Relaxed structures from a DFT study of one CH4 molecule on free-standing graphene with a ten-atom hole (two fused rings) whose 8 rim atoms each carry one H

They can include metastable forms, forms that only their symmetry keeps from distorting, and reference structures, such as a clean host or a free molecule. Many lattices were held, and may come from another functional. Learned potentials proposed many of the starting structures, and made any amorphous part.

A sheet (87 C and 12 H atoms), relaxed in r2SCAN+rVV10:
99
Lattice="14.7362 8.508 0 -14.7362 8.508 0 0 0 14" pbc="T T F"
H -0.976 1.914 5.694
C -1.889 2.494 5.735
C -11.63 8.12 5.705
H 12.585 8.386 5.696
H -12.589 8.621 5.655
C 11.626 8.887 5.74
C 1.884 14.513 5.713
H 0.971 15.094 5.66
C 3.088 15.227 5.728
H 2.183 1.966 5.803
C 3.116 2.507 5.794
H 0.613 2.873 5.812
C -4.307 3.901 5.806
C -1.851 3.875 5.775
C 3.083 3.899 5.803
C 5.526 3.897 5.799
C 0.614 3.951 5.803
C -5.535 4.609 5.82
C -3.078 4.601 5.8
C -0.601 4.609 5.791
C 1.835 4.618 5.807
C 4.303 4.611 5.803
C 6.757 4.605 5.805
C -7.976 6.019 5.815
C -5.53 6.021 5.821
C -3.075 6.019 5.81
C -0.615 6.027 5.799
C 1.843 6.032 5.806
C 4.3 6.033 5.809
C 6.757 6.027 5.809
C 9.204 6.017 5.806
C -9.204 6.728 5.795
C -6.757 6.729 5.819
C -4.299 6.726 5.818
C -1.845 6.732 5.805
C 0.612 6.734 5.805
C 3.074 6.74 5.81
C 5.526 6.738 5.813
C 7.978 6.73 5.808
C 10.439 6.715 5.806
C -9.211 8.143 5.787
C -6.761 8.148 5.813
C -4.303 8.145 5.817
C -1.846 8.143 5.81
C 0.61 8.154 5.807
C 3.072 8.155 5.813
C 5.526 8.153 5.819
C 7.981 8.154 5.815
C 10.45 8.165 5.785
C -10.455 8.842 5.755
C -7.986 8.853 5.801
C -5.531 8.854 5.815
C -3.077 8.852 5.815
C -0.615 8.853 5.809
C 1.841 8.864 5.809
C 4.298 8.862 5.818
C 6.756 8.859 5.822
C 9.206 8.864 5.807
C -10.444 10.292 5.777
C -7.983 10.277 5.797
C -5.531 10.269 5.812
C -3.079 10.267 5.816
C -0.617 10.273 5.809
C 1.84 10.275 5.804
C 4.294 10.281 5.819
C 6.752 10.278 5.826
C 9.2 10.279 5.81
C 11.643 10.288 5.754
C -9.208 10.99 5.789
C -6.762 10.98 5.806
C -4.305 10.974 5.815
C -1.848 10.975 5.815
C 0.61 10.98 5.801
C 3.07 10.988 5.809
C 5.525 10.986 5.824
C 7.972 10.988 5.822
C 10.415 10.997 5.795
C -6.762 12.402 5.807
C -4.307 12.396 5.816
C -1.84 12.389 5.825
C 0.596 12.399 5.794
C 3.073 12.406 5.795
C 5.53 12.398 5.818
C 7.978 12.404 5.823
C -5.531 13.11 5.811
C -3.088 13.108 5.828
C -0.619 13.056 5.82
C 1.846 13.132 5.767
C 4.302 13.107 5.799
C 6.753 13.111 5.821
H -0.617 14.134 5.838
C -3.121 14.5 5.831
C 4.316 14.518 5.779
H -2.189 15.04 5.856
H 0.028 0.027 6.809
C 0.181 0.286 7.858
H 0.717 1.234 7.925
H 13.947 8.889 8.345
H 0.768 16.518 8.335

A sheet (87 C and 12 H atoms), relaxed in r2SCAN+rVV10:
99
Lattice="14.7362 8.508 0 -14.7362 8.508 0 0 0 14" pbc="T T F"
H -12.585 8.634 5.625
H 0.974 15.103 5.623
C -11.645 6.731 5.709
C -11.627 8.132 5.689
C 1.887 14.525 5.685
H 2.186 1.978 5.845
C 3.118 2.519 5.835
C 5.529 3.91 5.844
C -10.418 6.023 5.777
C -7.974 6.032 5.839
C -9.202 6.74 5.806
C -9.209 8.155 5.801
C -6.759 8.16 5.848
C -10.452 8.854 5.761
C -7.984 8.865 5.828
C 1.843 8.876 5.848
C -10.442 10.304 5.802
C -7.98 10.289 5.829
C -0.615 10.286 5.84
C 1.843 10.287 5.828
C 4.297 10.294 5.848
C -9.206 11.002 5.823
C -6.759 10.993 5.845
C -1.845 10.988 5.847
C 0.612 10.992 5.819
C 3.073 11.001 5.826
C -1.837 12.402 5.845
C 0.599 12.411 5.791
C 3.075 12.418 5.797
C 5.532 12.41 5.839
C -0.617 13.069 5.814
C 1.849 13.144 5.754
C 4.304 13.119 5.804
H -0.615 14.147 5.81
C -3.091 1.792 5.877
H -0.973 1.924 5.86
C -4.319 2.501 5.886
C -1.886 2.505 5.873
H 0.616 2.885 5.919
C -6.756 3.909 5.871
C -4.304 3.913 5.886
C -1.849 3.887 5.885
C 3.085 3.91 5.86
C 0.617 3.963 5.897
C -7.981 4.615 5.851
C -5.533 4.622 5.878
C -3.076 4.614 5.887
C -0.599 4.621 5.888
C 1.837 4.63 5.88
C 4.305 4.623 5.855
C 6.759 4.617 5.855
C -5.528 6.033 5.872
C -3.073 6.031 5.882
C -0.612 6.04 5.878
C 1.845 6.044 5.871
C 4.303 6.045 5.863
C 6.759 6.039 5.865
C 9.206 6.03 5.87
C -6.755 6.741 5.855
C -4.297 6.738 5.875
C -1.843 6.745 5.876
C 0.615 6.746 5.871
C 7.98 6.742 5.871
C 10.441 6.727 5.879
C 3.077 6.752 5.864
C 5.528 6.75 5.865
C -4.3 8.158 5.866
C -1.843 8.156 5.866
C 0.613 8.167 5.858
C 3.075 8.167 5.857
C 5.528 8.165 5.867
C 7.983 8.166 5.878
C 10.452 8.178 5.879
H 12.588 8.398 5.857
C -5.529 8.866 5.856
C -3.075 8.865 5.864
C -0.613 8.865 5.855
C 4.3 8.874 5.858
C 6.758 8.872 5.873
C 9.208 8.877 5.883
C 11.629 8.899 5.869
C -5.528 10.282 5.853
C -3.077 10.28 5.858
C 6.754 10.291 5.87
C 9.202 10.291 5.885
C -4.303 10.987 5.857
C 5.527 10.999 5.854
C 7.974 11 5.877
C -6.76 12.414 5.854
C -4.305 12.408 5.861
C -5.529 13.122 5.863
C -3.085 13.121 5.865
C -3.118 14.513 5.883
H -2.185 15.052 5.902
H 0.026 16.963 6.819
C -0.031 16.73 7.884
H -0.452 15.732 8.015
H -13.764 8.251 8.308
H -0.669 0.448 8.377

A sheet (87 C and 12 H atoms), relaxed in r2SCAN+rVV10:
99
Lattice="14.7362 8.508 0 -14.7362 8.508 0 0 0 14" pbc="T T F"
H -14.024 8.23 5.617
H -0.829 0.621 5.711
H -0.797 15.886 6.03
C -0.244 16.821 6.133
H 14.673 8.514 7.19
H 2.189 1.976 8.093
C 3.122 2.516 8.115
C 3.089 3.908 8.132
C 5.532 3.906 8.142
C -7.977 4.611 8.141
C 4.308 4.62 8.141
C -10.414 6.019 8.129
C -7.97 6.028 8.134
C 4.306 6.042 8.147
C -11.642 6.727 8.14
C -9.198 6.737 8.128
C -6.751 6.737 8.139
C 3.08 6.748 8.147
C -11.626 8.129 8.144
C -9.205 8.152 8.126
C -6.755 8.156 8.136
C 3.078 8.164 8.144
C -10.449 8.85 8.129
C -7.98 8.862 8.13
C -5.525 8.863 8.143
C 1.847 8.872 8.144
C 4.303 8.87 8.144
C -10.438 10.301 8.125
C -7.977 10.286 8.137
C -5.525 10.278 8.145
C -3.074 10.276 8.15
C -0.612 10.282 8.144
C 1.846 10.283 8.138
C 4.301 10.29 8.138
C -9.202 10.998 8.135
C -6.756 10.989 8.145
C -1.842 10.984 8.147
C 0.615 10.989 8.139
C 3.076 10.997 8.133
C 5.531 10.995 8.141
C -1.834 12.398 8.145
C 0.602 12.408 8.134
C 3.079 12.415 8.13
C 5.536 12.407 8.135
C -0.613 13.065 8.132
C 1.852 13.141 8.135
C 4.308 13.115 8.129
H -0.612 14.143 8.119
C 1.889 14.523 8.147
C -4.315 2.497 8.231
H 0.618 2.881 8.168
C -6.752 3.905 8.16
C -4.301 3.909 8.204
C -1.845 3.884 8.246
C 0.62 3.959 8.176
C -5.529 4.618 8.171
C -3.072 4.61 8.207
C -0.596 4.617 8.206
C 1.841 4.626 8.151
C 6.763 4.614 8.154
C -5.524 6.029 8.155
C -3.069 6.028 8.18
C -0.609 6.036 8.184
C 1.849 6.04 8.154
C 6.763 6.035 8.163
C 9.209 6.026 8.191
C -4.293 6.735 8.16
C -1.839 6.741 8.178
C 0.618 6.743 8.163
C 5.532 6.747 8.154
C 7.984 6.739 8.182
C 10.445 6.724 8.217
C -4.296 8.154 8.151
C -1.84 8.152 8.161
C 0.616 8.163 8.153
C 5.532 8.162 8.153
C 7.987 8.163 8.184
H -12.586 8.629 8.16
C -3.071 8.861 8.153
C -0.609 8.862 8.153
C 6.762 8.868 8.163
C 9.212 8.873 8.212
C 6.758 10.287 8.157
C 9.205 10.288 8.206
C -4.299 10.983 8.15
C 7.978 10.996 8.172
C -6.756 12.411 8.155
C -4.302 12.405 8.161
C -5.525 13.119 8.169
C -3.082 13.118 8.163
C -3.115 14.51 8.191
H -2.182 15.05 8.191
H 0.976 15.104 8.16
C -3.088 1.789 8.298
C -1.884 2.503 8.317
C 10.455 8.174 8.254
C 11.63 8.896 8.322
H -0.971 1.924 8.379
H 12.588 8.394 8.383
